Relaxed structures from a DFT study of the etch step *TiCl + *O + HF(g) + HF(g) → *TiCl-F + *O-H + HF(g) (HF splitting its H-F bond over TiCl and O, with a second HF as the proton's relay) on chlorinated rutile TiO2(110), with 2.6 terminal Cl and 2.6 bridging Cl per nm²

They can include metastable forms and reference structures, such as a clean host or a free molecule. Learned potentials proposed many of the starting structures, and made any amorphous part.

A slab (Cl6H12O75Ti36), relaxed in r2SCAN+rVV10 with the first 54 atoms held:
129
Lattice="10.9719 0 0 3.3121 10.4601 0 0 0 27.5" pbc="T T F"
H 0.694 0.504 6
H 3.074 2.247 6
H 5.455 3.991 6
H 7.835 5.734 6
H 10.216 7.477 6
H 12.597 9.221 6
H 6.2 1.511 6.433
O 2.484 1.582 6.391
O 4.865 3.325 6.391
H 8.581 3.255 6.433
H 10.962 4.998 6.433
O 7.245 5.068 6.391
H 2.371 6.741 6.433
O 9.626 6.812 6.391
H 4.751 8.485 6.433
O 12.007 8.555 6.391
H 7.132 10.228 6.433
O 3.415 10.299 6.391
O 6.676 0.872 7.001
O 9.057 2.615 7.001
O 11.438 4.358 7.001
O 2.846 6.102 7.001
O 5.227 7.845 7.001
O 7.608 9.588 7.001
Ti 0 0 8.27
Ti 5.486 0 8.27
O 9.032 0.152 8.27
O 4.321 1.591 8.27
Ti 2.381 1.743 8.27
Ti 7.867 1.743 8.27
O 11.413 1.895 8.27
O 6.701 3.335 8.27
Ti 4.761 3.487 8.27
Ti 10.247 3.487 8.27
O 2.821 3.639 8.27
O 9.082 5.078 8.27
Ti 1.656 5.23 8.27
Ti 7.142 5.23 8.27
O 5.202 5.382 8.27
O 11.463 6.821 8.27
Ti 4.037 6.973 8.27
Ti 9.523 6.973 8.27
O 7.583 7.125 8.27
O 2.871 8.565 8.27
Ti 6.417 8.717 8.27
Ti 11.903 8.717 8.27
O 9.963 8.869 8.27
O 5.252 10.308 8.27
O 6.676 0.872 9.538
O 9.057 2.615 9.538
O 11.438 4.358 9.538
O 2.846 6.102 9.538
O 5.227 7.845 9.538
O 7.608 9.588 9.538
O 0.034 0.005 10.266
O 2.415 1.745 10.302
O 4.763 3.457 10.297
O 7.162 5.218 10.279
O 9.542 6.968 10.285
O 11.909 8.703 10.272
Ti 5.91 4.31 11.446
Ti 13.115 9.575 11.353
O 8.629 0.709 11.528
Ti 1.296 0.932 11.498
O 10.999 2.453 11.542
O 7.138 2.752 11.546
O 2.418 4.204 11.549
O 9.503 4.488 11.544
O 4.801 5.948 11.53
Ti 8.354 6.12 11.493
O 11.895 6.248 11.532
O 7.179 7.688 11.535
O 3.297 7.994 11.527
O 9.566 9.437 11.543
Ti 7.608 9.594 11.532
O 5.687 9.733 11.542
Ti 6.701 0.844 11.573
O 4.766 1.01 11.574
Ti 9.068 2.624 11.551
Ti 11.462 4.346 11.599
Ti 2.86 6.094 11.561
Ti 10.665 7.771 11.595
Ti 3.605 2.622 11.734
Ti 5.233 7.834 11.654
O 2.384 1.722 12.848
O 4.803 3.502 12.838
O 7.166 5.218 12.78
O 9.535 6.959 12.809
O 11.929 8.723 12.794
O 14.274 10.438 12.777
O 11.459 4.369 13.504
O 2.854 6.112 13.503
O 5.224 7.843 13.546
O 7.611 9.568 13.508
O 6.719 0.872 13.582
O 9.063 2.587 13.57
Ti 3.329 10.453 14.545
Ti 7.163 5.229 14.553
Ti 11.888 8.733 14.58
Ti 7.887 1.761 14.698
O 11.406 1.861 14.821
O 9.082 5.08 14.85
O 5.265 5.399 14.804
Ti 3.935 6.909 14.827
O 7.584 7.087 14.844
Ti 6.479 8.736 14.818
O 9.993 8.862 14.84
O 5.215 10.274 14.82
O 9.055 0.132 14.891
O 4.343 1.602 14.877
O 6.751 3.347 14.855
O 2.853 3.601 14.867
Ti 10.396 3.583 14.863
O 11.482 6.872 14.891
O 2.854 8.585 14.89
Ti 8.686 10.41 14.886
Ti 2.374 1.728 15.046
Ti 4.78 3.52 15.036
Ti 1.696 5.236 14.965
Ti 9.544 6.967 15.078
O 11.476 4.368 16.035
O 2.88 6.086 16.026
O 7.585 9.566 15.999
Cl 9.117 2.644 16.65
Cl 6.681 0.777 16.659
Cl 5.245 7.826 16.669
Cl 2.25 1.604 17.247
Cl 4.887 3.683 17.24
Cl 9.493 6.983 17.284

A slab (Cl6F2H14O75Ti36), relaxed in r2SCAN+rVV10 with the first 54 atoms held:
133
Lattice="10.9719 0 0 3.3121 10.4601 0 0 0 27.5" pbc="T T F"
H 0.694 0.504 6
H 3.074 2.247 6
H 5.455 3.991 6
H 7.835 5.734 6
H 10.216 7.477 6
H 12.597 9.221 6
H 6.2 1.511 6.433
O 2.484 1.582 6.391
O 4.865 3.325 6.391
H 8.581 3.255 6.433
H 10.962 4.998 6.433
O 7.245 5.068 6.391
H 2.371 6.741 6.433
O 9.626 6.812 6.391
H 4.751 8.485 6.433
O 12.007 8.555 6.391
H 7.132 10.228 6.433
O 3.415 10.299 6.391
O 6.676 0.872 7.001
O 9.057 2.615 7.001
O 11.438 4.358 7.001
O 2.846 6.102 7.001
O 5.227 7.845 7.001
O 7.608 9.588 7.001
Ti 0 0 8.27
Ti 5.486 0 8.27
O 9.032 0.152 8.27
O 4.321 1.591 8.27
Ti 2.381 1.743 8.27
Ti 7.867 1.743 8.27
O 11.413 1.895 8.27
O 6.701 3.335 8.27
Ti 4.761 3.487 8.27
Ti 10.247 3.487 8.27
O 2.821 3.639 8.27
O 9.082 5.078 8.27
Ti 1.656 5.23 8.27
Ti 7.142 5.23 8.27
O 5.202 5.382 8.27
O 11.463 6.821 8.27
Ti 4.037 6.973 8.27
Ti 9.523 6.973 8.27
O 7.583 7.125 8.27
O 2.871 8.565 8.27
Ti 6.417 8.717 8.27
Ti 11.903 8.717 8.27
O 9.963 8.869 8.27
O 5.252 10.308 8.27
O 6.676 0.872 9.538
O 9.057 2.615 9.538
O 11.438 4.358 9.538
O 2.846 6.102 9.538
O 5.227 7.845 9.538
O 7.608 9.588 9.538
O 2.418 1.745 10.288
O 4.766 3.46 10.288
O 7.164 5.217 10.266
O 9.561 6.98 10.287
O 11.903 8.698 10.285
O 3.332 10.453 10.266
Ti 5.913 4.314 11.439
Ti 8.4 6.133 11.443
Ti 13.072 9.549 11.417
O 8.626 0.718 11.533
Ti 1.274 0.911 11.453
O 11 2.457 11.529
Ti 9.075 2.617 11.549
O 7.138 2.751 11.542
O 2.416 4.205 11.537
O 9.511 4.49 11.534
O 4.802 5.949 11.517
Ti 2.858 6.094 11.533
O 11.9 6.241 11.547
O 7.174 7.689 11.524
O 3.305 7.986 11.528
Ti 7.621 9.586 11.542
O 5.685 9.725 11.532
Ti 6.694 0.861 11.557
O 4.764 1.009 11.565
Ti 11.462 4.351 11.563
Ti 5.245 7.839 11.577
O 9.56 9.441 11.556
Ti 3.594 2.612 11.733
Ti 10.722 7.828 11.714
O 2.378 1.718 12.83
O 4.8 3.498 12.829
O 7.164 5.219 12.76
O 9.515 6.95 12.819
O 11.939 8.728 12.829
O 3.322 10.454 12.756
O 11.46 4.353 13.503
O 2.872 6.088 13.504
O 5.232 7.834 13.544
O 7.602 9.572 13.51
O 6.704 0.878 13.578
O 9.067 2.609 13.565
Ti 7.156 5.22 14.52
Ti 3.324 10.447 14.517
Ti 7.885 1.746 14.686
Ti 4.005 6.944 14.669
O 9.078 0.173 14.821
O 11.408 1.87 14.807
O 6.745 3.345 14.837
O 2.849 3.613 14.846
Ti 10.367 3.55 14.844
O 9.073 5.06 14.816
O 5.246 5.397 14.774
O 11.467 6.832 14.822
O 7.567 7.083 14.825
O 2.91 8.582 14.796
O 9.976 8.854 14.806
O 5.226 10.278 14.816
O 4.338 1.6 14.865
Ti 12.608 5.184 14.898
Ti 6.493 8.748 14.851
Ti 11.894 8.723 14.879
Ti 8.705 10.402 14.866
Ti 2.374 1.717 15.024
Ti 4.781 3.509 15.01
Ti 9.525 6.948 15.014
O 11.478 4.378 16.016
O 2.862 6.1 16.047
O 7.599 9.565 16.007
Cl 6.685 0.795 16.634
Cl 9.12 2.648 16.645
Cl 5.204 7.804 16.641
F 12.003 8.747 16.713
H 2.682 6.403 16.976
Cl 2.246 1.624 17.228
Cl 4.884 3.698 17.219
Cl 9.474 6.925 17.227
H 12.583 7.818 17.802
F 13.083 7.142 18.255

A slab (Cl6F2H14O75Ti36), relaxed in r2SCAN+rVV10 with the first 54 atoms held:
133
Lattice="10.9719 0 0 3.3121 10.4601 0 0 0 27.5" pbc="T T F"
H 0.694 0.504 6
H 3.074 2.247 6
H 5.455 3.991 6
H 7.835 5.734 6
H 10.216 7.477 6
H 12.597 9.221 6
H 6.2 1.511 6.433
O 2.484 1.582 6.391
O 4.865 3.325 6.391
H 8.581 3.255 6.433
H 10.962 4.998 6.433
O 7.245 5.068 6.391
H 2.371 6.741 6.433
O 9.626 6.812 6.391
H 4.751 8.485 6.433
O 12.007 8.555 6.391
H 7.132 10.228 6.433
O 3.415 10.299 6.391
O 6.676 0.872 7.001
O 9.057 2.615 7.001
O 11.438 4.358 7.001
O 2.846 6.102 7.001
O 5.227 7.845 7.001
O 7.608 9.588 7.001
Ti 0 0 8.27
Ti 5.486 0 8.27
O 9.032 0.152 8.27
O 4.321 1.591 8.27
Ti 2.381 1.743 8.27
Ti 7.867 1.743 8.27
O 11.413 1.895 8.27
O 6.701 3.335 8.27
Ti 4.761 3.487 8.27
Ti 10.247 3.487 8.27
O 2.821 3.639 8.27
O 9.082 5.078 8.27
Ti 1.656 5.23 8.27
Ti 7.142 5.23 8.27
O 5.202 5.382 8.27
O 11.463 6.821 8.27
Ti 4.037 6.973 8.27
Ti 9.523 6.973 8.27
O 7.583 7.125 8.27
O 2.871 8.565 8.27
Ti 6.417 8.717 8.27
Ti 11.903 8.717 8.27
O 9.963 8.869 8.27
O 5.252 10.308 8.27
O 6.676 0.872 9.538
O 9.057 2.615 9.538
O 11.438 4.358 9.538
O 2.846 6.102 9.538
O 5.227 7.845 9.538
O 7.608 9.588 9.538
O 2.418 1.745 10.296
O 4.763 3.457 10.292
O 7.165 5.219 10.274
O 9.554 6.975 10.296
O 11.904 8.7 10.29
O 3.334 10.454 10.269
Ti 8.351 6.108 11.445
Ti 13.103 9.567 11.392
O 8.628 0.709 11.531
Ti 1.29 0.915 11.477
O 10.998 2.453 11.531
O 7.137 2.752 11.543
O 2.416 4.203 11.539
Ti 5.894 4.299 11.46
O 9.503 4.491 11.543
O 4.8 5.947 11.522
O 11.892 6.248 11.536
O 7.186 7.687 11.528
O 3.299 7.992 11.533
O 9.567 9.436 11.549
Ti 7.615 9.585 11.534
O 5.687 9.731 11.535
Ti 6.693 0.854 11.571
O 4.765 1.009 11.57
Ti 9.073 2.617 11.551
Ti 11.461 4.344 11.595
Ti 2.858 6.092 11.555
Ti 5.236 7.831 11.647
Ti 10.7 7.8 11.628
Ti 3.589 2.613 11.73
O 2.379 1.721 12.838
O 4.798 3.499 12.833
O 7.162 5.219 12.766
O 9.532 6.96 12.837
O 11.927 8.717 12.839
O 3.311 10.456 12.764
O 11.467 4.36 13.501
O 2.85 6.092 13.494
O 5.24 7.836 13.533
O 7.609 9.572 13.504
O 6.714 0.875 13.579
O 9.065 2.588 13.563
Ti 7.15 5.224 14.534
Ti 3.335 10.448 14.531
Ti 7.886 1.76 14.689
Ti 11.892 8.744 14.704
O 11.415 1.866 14.822
O 6.745 3.343 14.846
O 9.076 5.063 14.798
O 5.256 5.391 14.795
Ti 3.932 6.909 14.798
O 7.57 7.083 14.803
O 2.904 8.588 14.8
Ti 6.479 8.729 14.814
O 9.985 8.856 14.822
O 5.225 10.279 14.814
O 9.073 0.152 14.857
O 4.34 1.602 14.875
O 2.853 3.6 14.875
Ti 10.396 3.577 14.856
O 11.456 6.849 14.886
Ti 9.543 6.951 14.886
Ti 8.681 10.412 14.885
Ti 4.782 3.513 15.043
Ti 1.705 5.217 14.96
Ti 2.368 1.719 15.051
O 11.466 4.375 16.034
O 2.867 6.111 16.011
O 7.588 9.557 15.996
Cl 6.682 0.781 16.646
Cl 9.111 2.649 16.642
Cl 5.239 7.822 16.656
F 12.11 8.763 16.809
Cl 4.892 3.684 17.244
Cl 9.29 6.894 17.225
Cl 2.252 1.599 17.252
H 12.115 7.943 17.382
H 11.006 6.649 17.925
F 11.942 6.822 18.149

A slab (Cl6F2H14O75Ti36), relaxed in r2SCAN+rVV10 with the first 54 atoms held:
133
Lattice="10.9719 0 0 3.3121 10.4601 0 0 0 27.5" pbc="T T F"
H 0.694 0.504 6
H 3.074 2.247 6
H 5.455 3.991 6
H 7.835 5.734 6
H 10.216 7.477 6
H 12.597 9.221 6
H 6.2 1.511 6.433
O 2.484 1.582 6.391
O 4.865 3.325 6.391
H 8.581 3.255 6.433
H 10.962 4.998 6.433
O 7.245 5.068 6.391
H 2.371 6.741 6.433
O 9.626 6.812 6.391
H 4.751 8.485 6.433
O 12.007 8.555 6.391
H 7.132 10.228 6.433
O 3.415 10.299 6.391
O 6.676 0.872 7.001
O 9.057 2.615 7.001
O 11.438 4.358 7.001
O 2.846 6.102 7.001
O 5.227 7.845 7.001
O 7.608 9.588 7.001
Ti 0 0 8.27
Ti 5.486 0 8.27
O 9.032 0.152 8.27
O 4.321 1.591 8.27
Ti 2.381 1.743 8.27
Ti 7.867 1.743 8.27
O 11.413 1.895 8.27
O 6.701 3.335 8.27
Ti 4.761 3.487 8.27
Ti 10.247 3.487 8.27
O 2.821 3.639 8.27
O 9.082 5.078 8.27
Ti 1.656 5.23 8.27
Ti 7.142 5.23 8.27
O 5.202 5.382 8.27
O 11.463 6.821 8.27
Ti 4.037 6.973 8.27
Ti 9.523 6.973 8.27
O 7.583 7.125 8.27
O 2.871 8.565 8.27
Ti 6.417 8.717 8.27
Ti 11.903 8.717 8.27
O 9.963 8.869 8.27
O 5.252 10.308 8.27
O 6.676 0.872 9.538
O 9.057 2.615 9.538
O 11.438 4.358 9.538
O 2.846 6.102 9.538
O 5.227 7.845 9.538
O 7.608 9.588 9.538
O 2.42 1.746 10.289
O 4.77 3.459 10.289
O 7.166 5.216 10.267
O 9.56 6.976 10.286
O 11.9 8.697 10.288
O 3.332 10.453 10.267
Ti 1.267 0.901 11.441
Ti 8.395 6.126 11.42
Ti 13.068 9.54 11.441
O 8.629 0.723 11.536
O 10.996 2.453 11.528
Ti 9.074 2.607 11.512
O 7.142 2.752 11.548
O 2.414 4.202 11.536
Ti 5.904 4.31 11.452
O 9.51 4.489 11.542
O 4.798 5.945 11.52
Ti 2.865 6.094 11.531
O 7.182 7.69 11.524
O 3.305 7.984 11.529
Ti 7.618 9.572 11.527
O 5.689 9.727 11.535
Ti 6.683 0.861 11.569
O 4.767 1.009 11.568
Ti 11.464 4.356 11.562
O 11.894 6.236 11.55
Ti 5.24 7.837 11.637
O 9.563 9.442 11.556
Ti 3.587 2.605 11.732
Ti 10.746 7.846 11.716
O 2.379 1.716 12.829
O 4.798 3.498 12.832
O 7.164 5.22 12.758
O 9.514 6.96 12.831
O 11.944 8.725 12.823
O 3.319 10.456 12.76
O 11.463 4.336 13.512
O 2.868 6.09 13.495
O 5.236 7.831 13.54
O 7.608 9.567 13.508
O 6.712 0.878 13.585
O 9.069 2.602 13.584
Ti 7.162 5.224 14.518
Ti 3.331 10.446 14.52
Ti 7.867 1.729 14.72
Ti 10.342 3.515 14.72
O 11.408 1.872 14.789
O 6.747 3.341 14.839
O 2.845 3.605 14.847
O 9.081 5.057 14.798
O 5.255 5.394 14.789
O 11.464 6.822 14.814
Ti 3.983 6.907 14.789
O 7.562 7.079 14.815
O 2.913 8.584 14.798
Ti 6.481 8.737 14.826
O 9.997 8.865 14.828
O 5.224 10.273 14.807
O 9.073 0.161 14.853
O 4.337 1.596 14.863
Ti 1.754 5.263 14.9
Ti 9.544 6.962 14.882
Ti 8.705 10.372 14.871
Ti 2.387 1.72 15.009
Ti 4.789 3.495 15.016
Ti 11.939 8.715 15.013
O 2.86 6.095 15.997
O 7.601 9.551 16.002
O 11.474 4.367 16.064
Cl 6.665 0.84 16.643
Cl 9.153 2.665 16.63
F 9.465 6.923 16.718
Cl 5.22 7.828 16.662
H 11.228 4.644 16.987
Cl 2.229 1.613 17.217
Cl 4.867 3.693 17.221
Cl 12.066 8.654 17.226
H 10.18 6.089 17.799
F 10.677 5.409 18.25

A slab (Cl6FH13O75Ti36), relaxed in r2SCAN+rVV10 with the first 54 atoms held:
131
Lattice="10.9719 0 0 3.3121 10.4601 0 0 0 27.5" pbc="T T F"
H 0.694 0.504 6
H 3.074 2.247 6
H 5.455 3.991 6
H 7.835 5.734 6
H 10.216 7.477 6
H 12.597 9.221 6
H 6.2 1.511 6.433
O 2.484 1.582 6.391
O 4.865 3.325 6.391
H 8.581 3.255 6.433
H 10.962 4.998 6.433
O 7.245 5.068 6.391
H 2.371 6.741 6.433
O 9.626 6.812 6.391
H 4.751 8.485 6.433
O 12.007 8.555 6.391
H 7.132 10.228 6.433
O 3.415 10.299 6.391
O 6.676 0.872 7.001
O 9.057 2.615 7.001
O 11.438 4.358 7.001
O 2.846 6.102 7.001
O 5.227 7.845 7.001
O 7.608 9.588 7.001
Ti 0 0 8.27
Ti 5.486 0 8.27
O 9.032 0.152 8.27
O 4.321 1.591 8.27
Ti 2.381 1.743 8.27
Ti 7.867 1.743 8.27
O 11.413 1.895 8.27
O 6.701 3.335 8.27
Ti 4.761 3.487 8.27
Ti 10.247 3.487 8.27
O 2.821 3.639 8.27
O 9.082 5.078 8.27
Ti 1.656 5.23 8.27
Ti 7.142 5.23 8.27
O 5.202 5.382 8.27
O 11.463 6.821 8.27
Ti 4.037 6.973 8.27
Ti 9.523 6.973 8.27
O 7.583 7.125 8.27
O 2.871 8.565 8.27
Ti 6.417 8.717 8.27
Ti 11.903 8.717 8.27
O 9.963 8.869 8.27
O 5.252 10.308 8.27
O 6.676 0.872 9.538
O 9.057 2.615 9.538
O 11.438 4.358 9.538
O 2.846 6.102 9.538
O 5.227 7.845 9.538
O 7.608 9.588 9.538
O 2.421 1.744 10.288
O 4.771 3.457 10.288
O 7.167 5.211 10.266
O 9.564 6.975 10.284
O 11.904 8.696 10.287
O 3.335 10.451 10.267
Ti 1.268 0.901 11.442
Ti 5.914 4.313 11.442
Ti 8.407 6.131 11.433
Ti 13.066 9.538 11.438
O 8.629 0.723 11.532
O 10.997 2.452 11.526
Ti 9.073 2.605 11.507
O 2.415 4.202 11.534
O 9.512 4.486 11.545
O 4.799 5.944 11.516
Ti 2.866 6.094 11.526
O 7.183 7.691 11.518
O 3.308 7.983 11.534
Ti 7.616 9.571 11.525
O 5.69 9.726 11.539
Ti 6.684 0.856 11.566
O 4.768 1.008 11.571
O 7.143 2.751 11.552
Ti 11.468 4.353 11.558
O 11.897 6.234 11.555
Ti 5.243 7.832 11.636
O 9.564 9.442 11.554
Ti 3.592 2.607 11.734
Ti 10.739 7.839 11.727
O 0.009 -0.001 12.76
O 2.381 1.716 12.83
O 4.796 3.499 12.833
O 7.156 5.228 12.756
O 9.512 6.956 12.822
O 11.943 8.733 12.823
O 11.472 4.324 13.514
O 2.879 6.084 13.496
O 5.251 7.821 13.543
O 7.615 9.556 13.513
O 6.715 0.867 13.588
O 9.072 2.59 13.582
Ti 7.161 5.221 14.516
Ti 3.334 10.441 14.519
Ti 7.865 1.714 14.722
Ti 10.334 3.504 14.699
O 11.413 1.873 14.796
O 6.751 3.335 14.833
O 9.079 5.035 14.769
O 5.257 5.39 14.793
O 11.487 6.823 14.784
Ti 3.994 6.904 14.796
O 7.578 7.069 14.85
O 2.923 8.581 14.789
Ti 6.482 8.737 14.827
O 5.23 10.269 14.806
O 9.078 0.16 14.852
O 4.341 1.591 14.863
O 2.84 3.601 14.855
Ti 1.761 5.277 14.882
O 9.996 8.848 14.852
Ti 8.713 10.354 14.876
Ti 2.39 1.722 15.008
Ti 4.792 3.483 15.009
Ti 9.546 6.934 14.956
Ti 11.941 8.703 15
O 2.864 6.093 15.996
O 7.601 9.55 16.008
O 11.454 4.401 16.072
Cl 6.671 0.838 16.646
Cl 9.16 2.667 16.631
F 9.571 6.789 16.723
Cl 5.221 7.828 16.667
H 11.142 4.709 16.93
Cl 2.232 1.604 17.22
Cl 4.875 3.685 17.217
Cl 12.083 8.65 17.215
